Relaxed structures from a DFT study of As on Si's site next to O on C's site in SiC (P63mc)

They can include metastable forms and reference structures, such as a clean host or a free molecule. Learned potentials proposed many of the starting structures, and made any amorphous part.

A periodic cell (AsC199OSi199, charge +1), relaxed in HSE06:
400
Lattice="15.3642 0 0 -7.6821 13.3058 0 0 0 20.1129" pbc="T T T"
Si 6.144 0 0
Si 9.218 0.001 0.001
Si 10.754 2.662 -0.001
Si -3.074 5.323 0.001
Si 0 5.322 0
Si -4.61 7.985 0
Si -1.537 7.985 0.004
Si 1.537 7.983 0.001
Si -3.074 10.645 0.001
Si -0.001 10.644 0.004
Si 3.073 10.645 0
C 3.07 0.003 1.886
C 6.141 0.001 1.888
C 9.215 0.002 1.887
C 12.287 0.002 1.884
C 15.359 0.003 1.882
C 1.532 2.665 1.882
C 4.607 2.663 1.883
C 7.679 2.663 1.885
C 10.751 2.663 1.885
C 13.824 2.664 1.884
C -0.003 5.326 1.886
C 3.071 5.324 1.884
C 6.144 5.324 1.883
C 9.216 5.324 1.885
C 12.288 5.325 1.887
C -4.612 7.987 1.888
C -1.54 7.989 1.893
C 1.534 7.985 1.887
C 4.607 7.984 1.884
C 7.679 7.984 1.883
C -3.078 10.648 1.89
C -0.006 10.646 1.893
C 3.069 10.646 1.886
C 6.141 10.647 1.882
C 9.215 10.646 1.886
Si -0.005 1.778 2.509
Si 3.069 1.781 2.506
Si 6.143 1.776 2.512
Si 9.215 1.776 2.513
Si 12.287 1.777 2.512
Si -1.54 4.438 2.512
Si 1.533 4.44 2.51
Si 4.607 4.438 2.51
Si 7.68 4.437 2.512
Si 10.752 4.437 2.513
Si -3.076 7.098 2.515
Si -0.003 7.1 2.514
Si 3.07 7.098 2.512
Si 6.143 7.097 2.51
Si 9.215 7.098 2.512
Si -4.613 9.761 2.514
Si -1.545 9.763 2.523
Si 1.532 9.759 2.514
Si 4.604 9.758 2.51
Si 7.675 9.758 2.506
Si -6.153 12.423 2.506
Si -3.077 12.421 2.514
Si -0.003 12.421 2.515
Si 3.069 12.42 2.512
Si 6.14 12.421 2.509
C -0.007 1.78 4.403
C 3.065 1.786 4.398
C 6.141 1.776 4.406
C 9.214 1.776 4.406
C 12.286 1.778 4.405
C -1.541 4.441 4.405
C 1.531 4.443 4.402
C 4.606 4.439 4.404
C 7.679 4.437 4.405
C 10.751 4.439 4.406
C -3.077 7.101 4.408
C -0.006 7.104 4.407
C 3.068 7.099 4.405
C 6.141 7.098 4.404
C 9.214 7.1 4.406
C -4.619 9.764 4.414
C -1.555 9.768 4.429
C 1.527 9.76 4.407
C 4.6 9.758 4.402
C 7.668 9.758 4.398
C -6.156 12.425 4.4
C -3.083 12.424 4.414
C -0.006 12.421 4.408
C 3.066 12.42 4.405
C 6.137 12.422 4.403
Si 3.06 0.017 5.003
Si 6.143 0.003 5.025
Si 9.214 0.002 5.027
Si 12.283 0.004 5.024
Si 15.352 0.007 5.018
Si 1.527 2.672 5.018
Si 4.605 2.667 5.021
Si 7.679 2.664 5.024
Si 10.75 2.664 5.025
Si 13.82 2.667 5.024
Si -0.005 5.329 5.024
Si 3.069 5.326 5.023
Si 6.143 5.324 5.024
Si 9.215 5.324 5.024
Si 12.287 5.326 5.027
Si -1.542 7.987 5.031
Si 1.532 7.986 5.027
Si 4.604 7.985 5.023
Si 7.675 7.985 5.021
Si 10.751 7.984 5.025
Si -0.006 10.648 5.031
Si 3.064 10.646 5.024
Si 6.131 10.647 5.018
Si 9.198 10.647 5.003
Si -3.094 10.657 5.047
C 3.051 0.031 6.896
C 6.141 0 6.915
C 9.211 0 6.915
C 12.28 0.004 6.911
C 15.348 0.009 6.91
C 1.524 2.679 6.905
C 4.603 2.663 6.911
C 7.678 2.663 6.912
C 10.749 2.665 6.913
C 13.819 2.669 6.911
C -3.077 5.329 6.915
C -0.005 5.332 6.911
C 3.07 5.325 6.911
C 6.143 5.324 6.912
C 9.215 5.326 6.912
C -4.611 7.988 6.915
C -1.541 7.993 6.918
C 1.534 7.985 6.914
C 4.606 7.984 6.911
C 7.678 7.988 6.911
C -0.01 10.645 6.918
C 3.062 10.644 6.911
C 6.125 10.647 6.905
C 9.181 10.648 6.896
C -3.123 10.674 6.993
Si 1.506 0.917 7.53
Si 4.606 0.889 7.521
Si 7.679 0.891 7.541
Si 10.746 0.892 7.542
Si 13.809 0.898 7.538
Si 6.143 3.549 7.537
Si -0.012 3.562 7.538
Si 3.066 3.554 7.537
Si 9.214 3.551 7.54
Si 12.283 3.554 7.542
Si -1.539 6.213 7.546
Si 1.535 6.212 7.542
Si 4.607 6.211 7.539
Si 7.68 6.212 7.537
Si 10.751 6.21 7.541
Si 0.001 8.87 7.547
Si 3.07 8.871 7.542
Si 6.138 8.874 7.537
Si 9.215 8.873 7.521
Si 1.532 11.532 7.546
Si 4.592 11.535 7.538
Si 7.641 11.543 7.53
Si -4.701 11.585 7.458
Si -3.076 8.864 7.554
Si -1.532 11.539 7.554
O -5.171 11.856 9.155
C 4.583 0.834 9.415
C 1.489 0.941 9.427
C 7.675 0.886 9.434
C 10.744 0.893 9.434
C 13.804 0.901 9.43
C 3.07 3.545 9.43
C 6.139 3.537 9.43
C -0.013 3.56 9.431
C 9.212 3.552 9.433
C 12.281 3.556 9.434
C -1.525 6.195 9.438
C 1.543 6.203 9.435
C 4.613 6.208 9.432
C 7.689 6.221 9.43
C 10.753 6.216 9.434
C -3.022 8.792 9.447
C 0.019 8.86 9.441
C 3.081 8.868 9.435
C 6.148 8.875 9.43
C 9.251 8.92 9.415
C -1.442 11.527 9.447
C 1.555 11.53 9.438
C 4.593 11.538 9.431
C 7.611 11.546 9.427
Si 2.998 0.074 10.024
Si 4.6 2.65 10.05
Si 7.687 7.998 10.05
Si 9.117 10.673 10.024
Si 12.276 0.005 10.055
Si 15.327 0.022 10.053
Si 1.516 2.695 10.057
Si 7.681 2.66 10.056
Si 10.749 2.665 10.056
Si 13.816 2.673 10.055
Si -3.071 5.326 10.059
Si 0.005 5.32 10.059
Si 3.079 5.32 10.055
Si 6.147 5.322 10.054
Si 9.219 5.324 10.056
Si -4.599 7.98 10.064
Si -1.493 7.951 10.076
Si 1.553 7.974 10.061
Si 4.614 7.979 10.055
As -3.045 10.629 10.112
Si 0.05 10.624 10.076
Si 3.078 10.642 10.059
Si 6.106 10.646 10.057
Si -1.527 13.299 10.064
Si 1.535 13.303 10.059
C 12.289 0.001 11.94
C 15.359 0.003 11.936
C 4.612 2.648 11.932
C -1.538 2.663 11.94
C 1.538 2.658 11.939
C 7.684 2.658 11.94
C 10.754 2.662 11.942
C -3.069 5.323 11.944
C 0.009 5.314 11.945
C 3.08 5.316 11.94
C 6.152 5.319 11.938
C 9.222 5.323 11.94
C -4.6 7.986 11.943
C 1.55 7.976 11.947
C 4.619 7.981 11.94
C 7.695 7.989 11.932
C 3.085 10.641 11.945
C 6.15 10.646 11.939
C -6.111 10.667 11.891
C -4.611 13.265 11.891
C -1.533 13.297 11.943
C 1.538 13.303 11.944
C -1.513 7.968 11.958
C 0.025 10.633 11.958
C -3.003 10.605 12.051
Si -0.004 1.778 12.571
Si 3.074 1.765 12.553
Si 6.151 1.769 12.571
Si 9.221 1.772 12.573
Si 12.29 1.775 12.572
Si -1.532 4.435 12.574
Si 1.544 4.431 12.576
Si 4.615 4.429 12.567
Si 7.687 4.433 12.571
Si 10.758 4.435 12.573
Si -3.059 7.093 12.579
Si 0.019 7.083 12.583
Si 3.085 7.09 12.574
Si 6.154 7.095 12.567
Si 9.226 7.095 12.571
Si -4.593 9.75 12.581
Si -1.481 9.726 12.62
Si 1.558 9.749 12.583
Si 4.617 9.753 12.576
Si 7.691 9.761 12.553
Si -6.154 12.424 12.565
Si -3.058 12.409 12.581
Si 0.01 12.409 12.579
Si 3.075 12.416 12.574
Si 6.141 12.421 12.571
C 3.076 1.761 14.446
C 7.696 9.762 14.446
C 0.001 1.773 14.46
C 6.15 1.769 14.46
C 9.222 1.771 14.463
C 12.293 1.773 14.462
C -1.532 4.434 14.464
C 1.543 4.43 14.464
C 4.615 4.429 14.458
C 7.687 4.433 14.461
C 10.759 4.434 14.463
C -3.065 7.096 14.468
C 0.012 7.088 14.472
C 3.082 7.091 14.464
C 6.154 7.095 14.458
C 9.225 7.095 14.46
C -1.51 9.743 14.497
C -4.606 9.757 14.464
C 1.55 9.752 14.472
C 4.618 9.755 14.464
C -6.142 12.417 14.452
C -3.07 12.416 14.464
C 0.004 12.412 14.468
C 3.076 12.416 14.464
C 6.148 12.419 14.46
Si 0.001 0 15.082
Si 12.293 0 15.085
Si -1.535 2.66 15.085
Si 1.54 2.655 15.08
Si 4.613 2.655 15.079
Si 7.686 2.659 15.084
Si 10.757 2.66 15.085
Si -3.069 5.32 15.088
Si 0.007 5.316 15.09
Si 3.079 5.318 15.085
Si 6.151 5.32 15.082
Si 9.223 5.32 15.084
Si -4.604 7.98 15.088
Si -1.523 7.972 15.103
Si 1.547 7.978 15.092
Si 4.617 7.98 15.085
Si 7.69 7.984 15.079
Si -6.14 10.645 15.085
Si -3.06 10.637 15.088
Si 0.017 10.639 15.103
Si 3.082 10.642 15.09
Si 6.153 10.645 15.08
Si -4.606 13.301 15.085
Si -1.53 13.303 15.088
Si 1.54 13.304 15.088
C 0.003 -0.001 16.967
C 12.293 -0.001 16.97
C -1.535 2.66 16.97
C 1.54 2.657 16.965
C 4.61 2.658 16.964
C 7.684 2.659 16.969
C 10.756 2.66 16.97
C -3.07 5.321 16.973
C 0.003 5.319 16.974
C 3.076 5.32 16.97
C 6.148 5.321 16.966
C 9.221 5.322 16.969
C -4.606 7.983 16.971
C -1.532 7.977 16.983
C 1.541 7.981 16.975
C 4.613 7.982 16.97
C 7.686 7.985 16.964
C -6.143 10.645 16.968
C -3.069 10.642 16.972
C 0.008 10.644 16.983
C 3.078 10.644 16.974
C 6.151 10.644 16.965
C -4.608 13.303 16.968
C -1.534 13.303 16.971
C 1.539 13.304 16.973
Si 1.538 0.885 17.598
Si 4.611 0.885 17.598
Si 7.684 0.886 17.6
Si 10.757 0.887 17.6
Si 13.829 0.887 17.598
Si 0.002 3.545 17.598
Si 3.075 3.546 17.597
Si 6.147 3.547 17.596
Si 9.22 3.548 17.599
Si 12.292 3.547 17.6
Si -1.534 6.205 17.606
Si 1.54 6.207 17.601
Si 4.612 6.208 17.598
Si 7.684 6.209 17.596
Si 10.757 6.208 17.6
Si -3.069 8.868 17.603
Si 0.005 8.868 17.607
Si 3.077 8.869 17.601
Si 6.149 8.87 17.597
Si 9.221 8.87 17.598
Si -4.606 11.53 17.599
Si -1.532 11.53 17.603
Si 1.542 11.532 17.606
Si 4.613 11.531 17.598
Si 7.684 11.531 17.598
C 1.536 0.887 19.489
C 4.609 0.887 19.49
C 7.681 0.887 19.492
C 10.754 0.888 19.491
C 13.827 0.888 19.489
C 0 3.548 19.49
C 3.073 3.548 19.488
C 6.145 3.548 19.488
C 9.218 3.549 19.49
C 12.29 3.549 19.491
C -1.537 6.209 19.497
C 1.537 6.209 19.492
C 4.609 6.209 19.489
C 7.682 6.21 19.488
C 10.755 6.211 19.492
C -3.073 8.871 19.495
C 0 8.87 19.497
C 3.073 8.871 19.492
C 6.146 8.871 19.488
C 9.218 8.871 19.49
C -4.609 11.532 19.491
C -1.537 11.532 19.495
C 1.536 11.532 19.497
C 4.609 11.532 19.49
C 7.682 11.532 19.489
Si -0.002 0.001 20.108
Si 3.072 0.001 20.11
Si 12.29 0.001 20.11
Si -1.538 2.662 20.11
Si 1.535 2.662 20.109
Si 4.609 2.662 20.109
Si 7.681 2.662 20.111
Si 3.073 5.322 20.11
Si 6.145 5.323 20.109
Si 9.217 5.323 20.111
Si 4.609 7.983 20.11
Si 7.681 7.984 20.109
Si -6.147 10.645 20.11
Si 6.144 10.645 20.109

A periodic cell (AsC199OSi199, charge +3), relaxed in DD-r2SCAN (15.1% exact exchange):
400
Lattice="15.3472 0 0 -7.6736 13.2911 0 0 0 20.0951" pbc="T T T"
C 3.069 -0.001 1.884
C 6.139 0 1.885
C 9.208 0 1.885
C 12.277 -0.001 1.884
C 1.536 2.658 1.881
C 4.605 2.659 1.884
C 7.673 2.659 1.884
C 10.741 2.659 1.884
C 13.81 2.658 1.881
C 0 5.319 1.881
C 3.072 5.319 1.881
C 6.139 5.317 1.883
C 9.207 5.317 1.883
C 12.274 5.319 1.881
C -4.605 7.975 1.883
C -1.536 7.976 1.884
C 1.535 7.976 1.884
C 4.604 7.975 1.883
C 7.673 7.975 1.883
C -6.139 10.633 1.883
C -3.07 10.633 1.884
C -0.001 10.633 1.885
C 3.069 10.633 1.885
C 6.138 10.633 1.883
C 7.673 13.288 1.881
Si 0 1.765 2.482
Si 3.076 1.769 2.493
Si 6.141 1.771 2.508
Si 9.205 1.771 2.508
Si 12.271 1.769 2.493
Si -1.542 4.434 2.482
Si 1.541 4.434 2.482
Si 4.608 4.432 2.504
Si 7.673 4.431 2.507
Si 10.738 4.432 2.504
Si -3.073 7.092 2.504
Si 0 7.097 2.493
Si 3.072 7.092 2.504
Si 6.139 7.09 2.507
Si 9.207 7.09 2.507
Si -4.605 9.747 2.507
Si 4.604 9.747 2.507
Si 7.673 9.746 2.507
Si -1.535 9.75 2.508
Si 1.534 9.75 2.508
Si -6.138 12.401 2.504
Si -3.068 12.404 2.508
Si -0.001 12.405 2.509
Si 3.066 12.404 2.508
Si 6.137 12.401 2.504
C 0 1.768 4.391
C 3.076 1.768 4.403
C 6.138 1.772 4.404
C 9.208 1.772 4.403
C 12.27 1.768 4.402
C -1.539 4.433 4.391
C 1.538 4.433 4.391
C 4.604 4.431 4.401
C 7.673 4.43 4.402
C 10.742 4.431 4.401
C -3.07 7.09 4.401
C -0.001 7.097 4.402
C 3.069 7.09 4.401
C 6.139 7.089 4.401
C 9.208 7.089 4.401
C -4.604 9.747 4.402
C -1.535 9.748 4.403
C 1.534 9.747 4.404
C 4.603 9.747 4.402
C 7.673 9.747 4.402
C -6.139 12.405 4.401
C -3.07 12.405 4.404
C -0.001 12.405 4.404
C 3.069 12.405 4.404
C 6.138 12.405 4.401
Si 1.544 2.653 4.929
Si 13.802 2.653 4.929
Si 0 5.328 4.929
Si 6.14 0 5.021
Si 9.206 0 5.021
Si 4.614 2.662 5.016
Si 7.673 2.66 5.019
Si 10.732 2.662 5.016
Si 3.082 5.325 5.008
Si 6.143 5.32 5.018
Si 9.203 5.32 5.018
Si 12.264 5.325 5.008
Si -1.544 7.982 5.016
Si 1.543 7.982 5.016
Si 4.609 7.977 5.018
Si 7.673 7.975 5.019
Si 10.738 7.977 5.018
Si -3.071 10.633 5.019
Si -0.001 10.635 5.021
Si 3.07 10.633 5.019
Si 6.139 10.628 5.018
Si 9.207 10.628 5.018
Si -4.603 13.281 5.016
Si 4.602 13.28 5.016
Si 7.673 13.276 5.008
C 3.069 0.002 6.908
C 6.138 0.001 6.908
C 9.208 0.001 6.908
C 12.277 0.002 6.907
C 1.566 2.64 6.899
C 13.781 2.64 6.899
C 4.602 2.658 6.908
C 7.673 2.658 6.908
C 10.744 2.658 6.907
C 3.071 5.318 6.904
C 6.139 5.316 6.906
C 9.207 5.316 6.906
C 12.275 5.318 6.904
C 0 5.353 6.899
C -4.605 7.976 6.906
C -1.534 7.974 6.907
C 1.533 7.974 6.907
C 4.603 7.976 6.906
C 7.673 7.975 6.907
C -6.139 10.633 6.906
C -3.069 10.634 6.908
C -0.001 10.632 6.908
C 3.068 10.634 6.908
C 6.138 10.633 6.906
C 7.673 13.289 6.904
As 0 3.545 7.285
Si 1.535 0.839 7.538
Si 13.811 0.839 7.538
Si 4.61 0.883 7.538
Si 7.673 0.886 7.537
Si 10.736 0.883 7.538
Si 6.146 3.548 7.536
Si 9.2 3.548 7.536
Si 3.111 3.568 7.538
Si 12.235 3.568 7.538
Si -1.576 6.228 7.538
Si 1.575 6.228 7.538
Si 4.618 6.211 7.536
Si 7.673 6.206 7.536
Si 10.728 6.211 7.536
Si -3.077 8.866 7.536
Si 0 8.868 7.538
Si 3.075 8.866 7.536
Si 6.141 8.86 7.536
Si 9.205 8.86 7.536
Si -4.604 11.511 7.536
Si -1.535 11.52 7.537
Si 1.534 11.52 7.537
Si 4.603 11.511 7.536
Si 7.673 11.503 7.536
C 1.514 0.91 9.423
C 4.601 0.888 9.427
C 7.673 0.887 9.426
C 10.745 0.888 9.427
C 13.832 0.909 9.423
C 6.132 3.546 9.425
C 9.214 3.546 9.425
C 3.039 3.551 9.423
C 12.307 3.551 9.423
C -1.525 6.174 9.423
C 1.524 6.174 9.423
C 4.601 6.201 9.426
C 7.673 6.203 9.426
C 10.745 6.201 9.426
C -3.069 8.855 9.425
C -0.001 8.858 9.427
C 3.067 8.855 9.425
C 6.138 8.861 9.426
C 9.208 8.861 9.426
C -4.609 11.524 9.425
C -1.536 11.519 9.426
C 1.535 11.519 9.426
C 4.608 11.524 9.425
C 7.673 11.523 9.426
O 0 3.545 9.588
Si 1.612 2.614 10.11
Si 4.615 2.65 10.058
Si 13.734 2.613 10.111
Si 7.673 2.656 10.053
Si 10.731 2.65 10.058
Si 3.083 5.325 10.066
Si 6.142 5.318 10.054
Si 9.204 5.319 10.054
Si 12.264 5.325 10.066
Si 0 5.407 10.11
Si -1.534 7.99 10.058
Si 1.533 7.989 10.058
Si 4.607 7.977 10.054
Si 7.673 7.975 10.052
Si 10.739 7.977 10.054
Si -3.068 10.635 10.053
Si -0.001 10.638 10.052
Si 3.066 10.635 10.053
Si 6.138 10.629 10.054
Si 9.208 10.629 10.054
Si -4.592 13.286 10.058
Si -1.531 13.289 10.052
Si 1.53 13.289 10.053
Si 4.59 13.286 10.058
Si 7.673 13.276 10.066
C 0 0 11.935
C 3.066 0.002 11.932
C 6.138 0.001 11.931
C 9.208 0.001 11.931
C 12.28 0.002 11.932
C -1.526 2.664 11.937
C 1.525 2.664 11.937
C 4.601 2.66 11.932
C 7.673 2.66 11.931
C 10.745 2.66 11.932
C -3.07 5.317 11.935
C 0 5.306 11.937
C 3.069 5.317 11.935
C 6.138 5.317 11.932
C 9.208 5.317 11.932
C -4.605 7.975 11.932
C -1.535 7.972 11.932
C 1.534 7.972 11.932
C 4.604 7.975 11.932
C 7.673 7.975 11.932
C -6.14 10.633 11.932
C -3.071 10.633 11.931
C -0.001 10.632 11.931
C 3.07 10.633 11.931
C 6.139 10.633 11.932
Si 0 1.757 12.581
Si 3.083 1.764 12.576
Si 6.142 1.771 12.566
Si 9.203 1.771 12.566
Si 12.263 1.764 12.576
Si -1.548 4.438 12.581
Si 1.547 4.438 12.581
Si 4.611 4.432 12.57
Si 7.673 4.431 12.566
Si 10.735 4.433 12.57
Si -3.075 7.095 12.57
Si -0.001 7.106 12.576
Si 3.074 7.095 12.57
Si 6.14 7.09 12.566
Si 9.206 7.09 12.566
Si -4.605 9.747 12.566
Si 4.604 9.747 12.566
Si 7.673 9.745 12.566
Si -1.536 9.752 12.566
Si 1.535 9.752 12.566
Si -6.137 12.398 12.57
Si -3.066 12.403 12.566
Si -0.001 12.405 12.565
Si 3.065 12.403 12.566
Si 6.136 12.398 12.57
C 0 1.773 14.453
C 3.067 1.774 14.452
C 6.138 1.773 14.45
C 9.208 1.773 14.45
C 12.279 1.774 14.452
C -1.535 4.431 14.453
C 1.534 4.431 14.453
C 4.604 4.431 14.452
C 7.673 4.431 14.451
C 10.742 4.431 14.452
C -3.07 7.089 14.452
C -0.001 7.087 14.452
C 3.069 7.089 14.452
C 6.138 7.089 14.451
C 9.208 7.089 14.451
C -4.605 9.747 14.451
C -1.535 9.747 14.45
C 1.534 9.747 14.45
C 4.604 9.747 14.451
C 7.673 9.747 14.451
C -6.14 12.405 14.452
C -3.071 12.406 14.45
C -0.001 12.405 14.45
C 3.069 12.406 14.45
C 6.139 12.405 14.452
Si 6.139 0 15.075
Si 9.207 0 15.075
Si 1.535 2.658 15.081
Si 4.607 2.66 15.077
Si 7.673 2.66 15.075
Si 10.739 2.66 15.077
Si 13.811 2.658 15.081
Si 0 5.318 15.081
Si 3.073 5.319 15.078
Si 6.14 5.318 15.076
Si 9.206 5.318 15.076
Si 12.273 5.319 15.078
Si -1.538 7.977 15.077
Si 1.537 7.977 15.077
Si 4.606 7.976 15.076
Si 7.673 7.975 15.075
Si 10.74 7.976 15.076
Si -3.071 10.633 15.075
Si -0.001 10.634 15.075
Si 3.07 10.633 15.075
Si 6.139 10.631 15.076
Si 9.207 10.631 15.076
Si -4.604 13.288 15.077
Si 4.603 13.288 15.077
Si 7.673 13.286 15.078
C -0.001 0 16.957
C 3.069 0.001 16.956
C 6.138 0 16.956
C 9.208 0 16.956
C 12.277 0 16.956
C -1.535 2.659 16.957
C 1.534 2.659 16.957
C 4.604 2.658 16.956
C 7.673 2.658 16.956
C 10.742 2.658 16.956
C -3.07 5.317 16.957
C 0 5.317 16.957
C 3.069 5.317 16.957
C 6.139 5.317 16.956
C 9.208 5.317 16.956
C -4.605 7.975 16.956
C -1.535 7.975 16.956
C 1.534 7.975 16.956
C 4.604 7.975 16.956
C 7.673 7.975 16.956
C -6.139 10.633 16.956
C -3.07 10.633 16.956
C -0.001 10.633 16.956
C 3.069 10.633 16.956
C 6.138 10.633 16.956
Si 1.535 0.885 17.584
Si 4.605 0.886 17.584
Si 7.673 0.886 17.584
Si 10.741 0.886 17.584
Si 13.811 0.884 17.583
Si -0.001 3.545 17.584
Si 3.071 3.545 17.584
Si 6.139 3.545 17.584
Si 9.207 3.545 17.584
Si 12.275 3.545 17.583
Si -1.537 6.205 17.583
Si 1.535 6.205 17.583
Si 4.606 6.204 17.584
Si 7.673 6.203 17.584
Si 10.74 6.204 17.584
Si -3.071 8.862 17.584
Si -0.001 8.863 17.584
Si 3.07 8.862 17.584
Si 6.139 8.861 17.584
Si 9.207 8.861 17.584
Si -4.604 11.518 17.584
Si -1.535 11.519 17.584
Si 1.534 11.519 17.584
Si 4.603 11.518 17.584
Si 7.673 11.517 17.584
C 1.534 0.886 19.473
C 4.604 0.886 19.474
C 7.673 0.886 19.475
C 10.742 0.886 19.474
C 13.812 0.886 19.473
C -0.001 3.545 19.474
C 3.07 3.545 19.473
C 6.139 3.545 19.474
C 9.207 3.545 19.474
C 12.276 3.545 19.473
C -1.536 6.204 19.473
C 1.535 6.204 19.473
C 4.605 6.204 19.473
C 7.673 6.203 19.474
C 10.741 6.204 19.473
C -3.07 8.861 19.474
C -0.001 8.861 19.474
C 3.069 8.861 19.474
C 6.138 8.861 19.474
C 9.208 8.861 19.474
C -4.605 11.519 19.474
C -1.535 11.519 19.475
C 1.534 11.519 19.475
C 4.603 11.519 19.474
C 7.673 11.518 19.473
Si 3.071 -0.001 20.089
Si 6.139 0 20.092
Si 9.207 0 20.092
Si 1.536 2.657 20.083
Si 4.606 2.658 20.089
Si 7.673 2.658 20.092
Si 10.74 2.658 20.089
Si 13.81 2.657 20.083
Si -0.001 5.319 20.083
Si 3.072 5.319 20.086
Si 6.139 5.317 20.091
Si 9.207 5.317 20.091
Si 12.274 5.319 20.086
Si -4.606 7.976 20.091
Si -1.536 7.977 20.089
Si 1.535 7.977 20.089
Si 4.604 7.976 20.091
Si 7.673 7.975 20.092
Si -6.139 10.632 20.091
Si -3.069 10.634 20.092
Si -0.001 10.634 20.092
Si 3.068 10.634 20.092
Si 6.138 10.632 20.091
Si 4.602 13.29 20.089
Si 7.673 13.288 20.086
